Relaxed surfaces of InAgS2 (R-3m)

Miller indices refer to the conventional cell with roughly a = 3.8 Å, c = 19.4 Å. A slab's termination, or an adsorbate's site, needn't be the most stable one. Unless it was free, the lattice is the bulk crystal's, which may come from another functional.

A (11-20) slab (7 Ag, 7 In and 14 S atoms), relaxed in r2SCAN:
28
Lattice="6.5593 0 0 2.1864 6.4219 0 0 0 25.7611" pbc="T T F"
S 1.878 1.705 6.578
S 6.593 5.96 6.579
Ag 7.397 3.781 6.654
In 6.513 0.517 7.382
Ag 2.564 2.751 8.83
S 3.318 5.242 8.891
In 5.643 6.297 8.929
S 5.287 1.713 9.269
S 6.604 5.008 10.87
In 6.57 0.099 10.958
S 2.075 1.636 11.119
Ag 4.52 3.284 11.162
S 3.331 4.959 12.729
Ag 1.091 3.196 12.873
In 5.464 6.407 12.873
S 5.411 1.432 13.018
Ag 4.222 3.108 14.585
S 6.667 4.755 14.627
In 2.172 6.292 14.789
S 2.138 1.384 14.876
S 3.455 4.679 16.478
In 3.099 0.095 16.818
S 5.424 1.15 16.856
Ag 6.178 3.641 16.917
In 2.229 5.875 18.364
Ag 1.345 2.61 19.093
S 2.149 0.432 19.167
S 6.864 4.686 19.168
